Relaxed structures: In on GaSb(110)

The contact is strained to fit the semiconductor's face, in one or more orientations, and the learned potential PET-MAD chose the terminations. DFT then relaxed each cell, with the semiconductor's middle held.

A periodic cell with two interfaces (Ga32In41Sb37), relaxed in r2SCAN:
110
Lattice="4.3361 6.1322 0 -8.6722 6.1322 0 0.2623 0.1526 40.1107" pbc="T T T"
Ga -4.336 6.132 1.084
Ga 0 6.132 1.084
Ga 4.336 6.132 1.084
Sb -6.504 7.665 1.084
Sb -2.168 7.665 1.084
Sb 2.168 7.665 1.084
Ga -2.168 3.066 3.252
Ga 2.168 3.066 3.252
Sb -4.336 4.599 3.252
Sb 0 4.599 3.252
Ga -2.168 9.198 3.252
Sb -4.336 10.731 3.252
Ga -4.336 6.132 5.42
Ga 0 6.132 5.42
Ga 4.336 6.132 5.42
Sb -6.504 7.665 5.42
Sb -2.168 7.665 5.42
Sb 2.168 7.665 5.42
Ga -2.166 3.05 7.59
Ga 2.178 3.069 7.585
Sb -4.325 4.58 7.57
Sb 0.001 4.583 7.565
Ga -2.167 9.198 7.596
Sb -4.332 10.734 7.589
Ga -4.304 6.106 9.722
Ga -0.021 6.147 9.687
Ga 4.362 6.159 9.732
Sb -6.46 7.637 9.718
Sb -2.166 7.681 9.774
Sb 2.161 7.651 9.757
Sb -0.083 4.581 11.819
Ga -2.244 3.103 11.879
Sb -4.273 4.745 12.003
Sb -4.28 10.926 11.999
In -6.444 9.136 12.128
In -2.158 9.063 12.335
In -3.482 6.779 13.951
Sb -2.306 1.779 14.193
In -0.165 6.116 14.159
In 0.084 0.192 14.414
In -6.172 7.959 14.747
In -1.69 9.043 15.499
In 0.963 4.227 16.243
In -4.504 10.085 16.173
In -1.881 5.91 16.505
In -3.15 3.165 16.613
In -5.009 5.815 16.665
In -7.587 7.53 17.494
In 2.712 6.268 17.912
In -3.362 8.006 18.191
In -0.093 7.134 18.631
In -0.887 3.792 18.827
In -2.693 10.909 18.918
In -5.993 9.521 19.273
In -4.027 4.417 19.437
In -7.73 7.203 20.803
In 2.215 7.574 20.813
In -4.354 7.315 20.946
In -1.536 8.607 20.944
In -1.928 5.356 21.42
In 1.046 4.668 21.489
In -4.316 10.306 21.825
In -3.362 3.308 23.041
In -5.918 7.209 23.404
In -0.417 6.837 23.501
In -1.817 10.399 23.485
In 0.144 2.501 23.628
In 2.909 6.016 23.833
In -3.136 7.693 24.522
In 0.602 4.939 25.508
In -5.688 9.341 25.609
In -1.909 3.385 25.724
In -4.312 5.062 25.807
In -2.887 10.234 26.307
In -8.318 6.131 27.977
In 0.171 6.26 27.979
Sb -1.864 1.751 28.051
Sb -6.208 7.993 28.13
Sb -2.028 8.03 28.075
Ga -4.11 6.413 28.224
Ga -1.898 3.202 30.313
Sb -4.072 4.751 30.312
Sb 0.25 4.74 30.375
Ga -6.23 9.377 30.391
Ga -1.923 9.35 30.385
Sb -4.072 10.89 30.454
Sb -1.922 1.693 32.507
Ga -4.07 6.269 32.506
Ga 0.255 6.282 32.529
Sb -6.237 7.812 32.529
Sb -1.902 7.809 32.531
Ga 0.254 0.185 32.564
Ga -1.906 3.219 34.691
Sb -4.074 4.752 34.691
Sb 0.262 4.752 34.691
Ga -6.242 9.351 34.691
Ga -1.906 9.351 34.691
Sb -4.074 10.884 34.691
Sb -1.906 1.686 36.859
Ga -8.41 6.285 36.859
Ga -4.074 6.285 36.859
Ga 0.262 6.285 36.859
Sb -6.242 7.818 36.859
Sb -1.906 7.818 36.859
Ga -1.906 3.219 39.027
Sb -4.074 4.752 39.027
Sb 0.262 4.752 39.027
Ga -6.242 9.351 39.027
Ga -1.906 9.351 39.027
Sb -4.074 10.884 39.027

A periodic cell with two interfaces (Ga31In48Sb36), relaxed in r2SCAN:
115
Lattice="0 6.1322 0 -13.0083 0 0 1.1739 -0.2062 41.3722" pbc="T T T"
Ga -8.672 0 1.084
Ga -4.336 0 1.084
Ga 0 0 1.084
Sb -10.84 1.533 1.084
Sb -6.504 1.533 1.084
Sb -2.168 1.533 1.084
Ga -10.84 3.066 3.252
Ga -6.504 3.066 3.252
Ga -2.168 3.066 3.252
Sb -8.672 4.599 3.252
Sb -4.336 4.599 3.252
Sb 0 4.599 3.252
Ga -8.672 0 5.42
Ga -4.336 0 5.42
Ga 0 0 5.42
Sb -10.84 1.533 5.42
Sb -6.504 1.533 5.42
Sb -2.168 1.533 5.42
Ga -10.854 3.067 7.603
Ga -6.515 3.081 7.586
Ga -2.159 3.093 7.567
Sb -8.69 4.604 7.603
Sb -4.34 4.588 7.567
Sb 0.01 4.615 7.603
Ga -4.3 -0.018 9.723
Ga -8.696 0.056 9.744
Sb -6.485 1.513 9.725
Sb -2.163 1.539 9.699
Ga -0.01 0.009 9.785
Sb -10.863 1.593 9.814
Sb -4.341 4.755 12
In -6.634 3.057 12.102
Sb -0.125 4.848 12.112
Sb -8.69 4.943 12.078
In -2.21 2.897 12.199
In -10.884 3.141 12.264
In -3.651 0.642 13.915
In -0.619 0.928 13.947
In -8.04 0.862 14.013
In -10.815 1.711 14.761
In -5.62 2.498 14.816
In -6.031 5.377 16.038
In -2.409 5.449 16.206
In -0.982 2.702 16.527
In -12.348 5.692 16.518
In -9.203 5.648 16.593
In -7.923 2.787 16.748
In -10.985 3.124 17.326
In -4.022 3.136 17.302
In -5.904 1.032 18.419
In -2.529 0.78 18.71
In -9.254 1.141 19.085
In 0.53 1.081 19.083
In -6.307 4.215 19.268
In -9.302 4.292 19.782
In -2.382 3.917 19.863
In -12.403 4.206 19.998
In -4.403 0.076 20.986
In -7.382 1.241 21.462
In -1.327 0.963 21.698
In -4.689 3.013 21.687
In -10.996 1.25 21.845
In -7.415 4.341 22.301
In -10.617 4.331 22.597
In -1.068 3.93 22.747
In -3.555 5.502 23.819
In -8.782 2.343 24.115
In 0.417 5.987 24.358
In -6.533 0.094 24.471
In -5.662 2.966 24.617
In -2.73 2.271 24.702
In -12.066 2.673 24.819
In -9.597 5.768 25.261
In -1.925 5.791 26.356
In -7.216 4.424 26.784
In -9.681 2.814 26.917
In -1.212 2.861 27.142
In -11.932 4.798 27.068
In -4.295 3.615 27.321
Sb -5.316 1.64 29.239
In -3.304 5.804 29.19
In -7.422 5.873 29.206
Sb -9.725 1.379 29.393
Ga -11.838 5.945 29.449
Sb -0.986 1.322 29.519
Ga -5.303 2.81 31.615
Ga -9.634 2.892 31.592
Sb -11.818 4.405 31.61
Sb -7.445 4.383 31.628
Sb -3.171 4.37 31.648
Ga -0.991 2.887 31.664
Sb -9.662 1.338 33.762
Sb -5.335 1.308 33.789
Sb -0.983 1.32 33.798
Ga -11.82 5.931 33.785
Ga -7.504 5.923 33.784
Ga -3.158 5.935 33.789
Ga -9.666 2.86 35.952
Ga -5.33 2.86 35.952
Ga -0.994 2.86 35.952
Sb -11.834 4.393 35.952
Sb -7.498 4.393 35.952
Sb -3.162 4.393 35.952
Sb -9.666 1.327 38.12
Sb -5.33 1.327 38.12
Sb -0.994 1.327 38.12
Ga -11.834 5.926 38.12
Ga -7.498 5.926 38.12
Ga -3.162 5.926 38.12
Ga -9.666 2.86 40.288
Ga -5.33 2.86 40.288
Ga -0.994 2.86 40.288
Sb -11.834 4.393 40.288
Sb -7.498 4.393 40.288
Sb -3.162 4.393 40.288

A periodic cell with two interfaces (Ga35In40Sb39), relaxed in r2SCAN:
114
Lattice="4.3361 6.1322 0 -8.6722 6.1322 0 3.4524 -0.9272 41.3844" pbc="T T T"
Ga -4.336 6.132 1.084
Ga 0 6.132 1.084
Ga 4.336 6.132 1.084
Sb -6.504 7.665 1.084
Sb -2.168 7.665 1.084
Sb 2.168 7.665 1.084
Ga -2.168 3.066 3.252
Ga 2.168 3.066 3.252
Sb -4.336 4.599 3.252
Sb 0 4.599 3.252
Ga -2.168 9.198 3.252
Sb -4.336 10.731 3.252
Ga -4.336 6.132 5.42
Ga 0 6.132 5.42
Ga 4.336 6.132 5.42
Sb -6.504 7.665 5.42
Sb -2.168 7.665 5.42
Sb 2.168 7.665 5.42
Ga -2.154 3.059 7.589
Ga 2.174 3.069 7.572
Sb -4.33 4.585 7.576
Sb 0.017 4.59 7.567
Ga -2.175 9.216 7.567
Sb -4.345 10.746 7.61
Ga -4.372 6.126 9.719
Ga 0.026 6.138 9.703
Sb -2.173 7.616 9.667
Sb -6.52 7.677 9.728
Ga 4.344 6.13 9.805
Sb 2.175 7.705 9.789
Ga -2.151 3.239 11.898
Sb -0.001 4.76 11.979
Sb -4.275 4.863 12.044
Sb 4.453 4.661 12.059
In -1.974 9.031 12.121
In 2.229 2.93 12.233
In -0.939 6.847 13.828
In -5.377 6.881 13.925
In 2.017 8.092 14.226
In 4.328 6.198 14.451
In 0.819 2.977 15.114
In -1.837 4.63 15.678
In -0.465 9.411 15.696
In -3.225 7.485 15.913
In 1.545 5.944 16.202
In -6.526 5.61 16.446
In 3.851 3.804 16.585
In 1.704 8.638 18.017
In 1.763 2.07 18.071
In -3.973 5.414 18.152
In -0.246 4.602 18.3
In -1.315 7.742 18.379
In 3.7 6.315 18.533
In -3.097 10.047 19.436
In -4.724 7.643 20.198
In 2.069 4.406 20.333
In -0.925 2.865 20.831
In -2.02 5.869 20.795
In 0.875 7.22 20.825
In -0.378 10.188 20.895
In 1.123 0.549 21.065
In 3.01 2.832 22.842
In -2.878 10.484 22.995
In 0.533 4.831 23.055
In -4.188 6.297 23.111
In -1.345 7.94 23.111
In -2.587 3.56 23.477
In 0.109 1.815 23.848
In 3.41 5.257 24.742
In 1.02 7.097 24.958
In -6.144 5.996 25.331
In -2.106 5.945 25.396
In 1.348 2.021 26.961
Sb -0.917 3.839 27.131
In -2.916 8.137 27.107
Sb 3.54 3.79 27.175
Sb -0.825 10.055 27.19
Ga 1.29 8.427 27.283
Ga -0.88 5.195 29.448
Ga 3.452 5.234 29.426
Sb 1.269 6.776 29.408
Sb 1.27 0.635 29.479
Ga -5.246 5.219 29.499
Sb -3.055 6.71 29.56
Ga 1.289 2.146 31.645
Sb -0.87 3.672 31.62
Sb 3.447 3.688 31.601
Ga 1.29 8.272 31.611
Sb -0.883 9.798 31.64
Ga -3.054 8.286 31.666
Sb 1.288 0.605 33.8
Ga -5.217 5.202 33.8
Ga -0.883 5.207 33.791
Ga 3.451 5.202 33.786
Sb -3.053 6.741 33.813
Sb 1.288 6.744 33.787
Ga 1.284 2.139 35.964
Sb -0.884 3.672 35.964
Sb 3.452 3.672 35.964
Ga -3.052 8.271 35.964
Ga 1.284 8.271 35.964
Sb -0.884 9.804 35.964
Sb 1.284 0.606 38.132
Ga -5.22 5.205 38.132
Ga -0.884 5.205 38.132
Ga 3.452 5.205 38.132
Sb -3.052 6.738 38.132
Sb 1.284 6.738 38.132
Ga 1.284 2.139 40.3
Sb -0.884 3.672 40.3
Sb 3.452 3.672 40.3
Ga -3.052 8.271 40.3
Ga 1.284 8.271 40.3
Sb -0.884 9.804 40.3

A periodic cell with two interfaces (Ga35In45Sb39), relaxed in r2SCAN:
119
Lattice="0 6.1322 0 -13.0083 0 0 -0.6952 1.0558 42.8202" pbc="T T T"
Sb -10.84 1.533 1.084
Sb -6.504 1.533 1.084
Sb -2.168 1.533 1.084
Ga -13.008 6.132 1.084
Ga -8.672 6.132 1.084
Ga -4.336 6.132 1.084
Ga -10.84 3.066 3.252
Ga -6.504 3.066 3.252
Ga -2.168 3.066 3.252
Sb -13.008 4.599 3.252
Sb -8.672 4.599 3.252
Sb -4.336 4.599 3.252
Sb -10.84 1.533 5.42
Sb -6.504 1.533 5.42
Sb -2.168 1.533 5.42
Ga -13.008 6.132 5.42
Ga -8.672 6.132 5.42
Ga -4.336 6.132 5.42
Ga -10.851 3.071 7.588
Ga -6.499 3.07 7.593
Ga -2.171 3.075 7.59
Sb -13.021 4.61 7.595
Sb -8.675 4.577 7.574
Sb -4.331 4.613 7.595
Sb -10.819 1.497 9.722
Sb -6.539 1.506 9.74
Sb -2.169 1.6 9.804
Ga -13.014 6.147 9.764
Ga -8.672 6.054 9.763
Ga -4.34 6.155 9.762
Ga -2.174 3.231 11.97
Sb -13.03 4.783 12.037
Sb -4.333 4.77 12.022
Sb -8.677 4.779 12.107
In -10.858 2.943 12.185
In -6.502 2.926 12.235
In -8.838 1.055 13.822
In -12.242 0.837 13.894
In -5.108 0.81 13.856
In -2.185 1.566 14.088
In -7.15 2.895 15.794
In -10.346 2.816 16.204
In -3.973 3.001 16.163
In -0.535 2.97 16.225
In -2.208 5.618 16.163
In -8.756 5.586 16.338
In -11.913 5.575 16.398
In -5.626 5.629 16.362
In -7.069 1.216 18.504
In -3.753 0.936 18.57
In -0.535 0.987 18.624
In -10.322 0.983 18.726
In -8.745 3.857 18.916
In -5.41 3.878 18.911
In -2.155 3.899 18.918
In -11.957 3.848 19.081
In -7.182 5.538 21.03
In -3.891 5.43 21.239
In -0.705 5.538 21.331
In -10.562 5.605 21.382
In -5.495 2.203 21.511
In -2.304 2.323 21.609
In -8.998 2.497 21.621
In -12.171 2.39 21.827
In -6.901 4.004 23.589
In -8.303 0.635 23.791
In -3.792 3.866 24.023
In -0.67 3.98 24.081
In -10.046 4.243 24.118
In -5.274 6.685 24.089
In -2.23 0.6 24.167
In -12.026 6.731 24.323
In -7.161 2.629 26.07
In -11.741 3.153 26.277
In -9.683 1.084 26.351
In -4.255 1.925 26.63
In -1.274 1.742 26.726
In -2.831 3.941 28.487
In -7.105 4.114 28.494
Sb -4.909 5.897 28.532
Ga -11.571 4.209 28.718
Sb -9.425 5.706 28.722
Sb -0.681 5.793 28.664
Ga -4.982 0.999 30.889
Ga -0.724 1.044 30.927
Ga -9.363 1.132 30.881
Sb -11.575 2.617 30.858
Sb -7.136 2.573 30.885
Sb -2.868 2.578 30.978
Ga -11.524 4.13 33.049
Ga -7.196 4.118 33.045
Sb -9.36 5.67 33.026
Ga -2.852 4.136 33.104
Sb -5.029 5.637 33.069
Sb -0.68 5.652 33.085
Ga -9.362 1.047 35.222
Ga -5.037 1.057 35.225
Ga -0.681 1.064 35.239
Sb -11.521 2.593 35.222
Sb -7.205 2.594 35.225
Sb -2.859 2.58 35.247
Ga -11.535 4.122 37.4
Ga -7.199 4.122 37.4
Ga -2.863 4.122 37.4
Sb -9.367 5.655 37.4
Sb -5.031 5.655 37.4
Sb -0.695 5.655 37.4
Ga -9.367 1.056 39.568
Ga -5.031 1.056 39.568
Ga -0.695 1.056 39.568
Sb -11.535 2.589 39.568
Sb -7.199 2.589 39.568
Sb -2.863 2.589 39.568
Ga -11.535 4.122 41.736
Ga -7.199 4.122 41.736
Ga -2.863 4.122 41.736
Sb -9.367 5.655 41.736
Sb -5.031 5.655 41.736
Sb -0.695 5.655 41.736
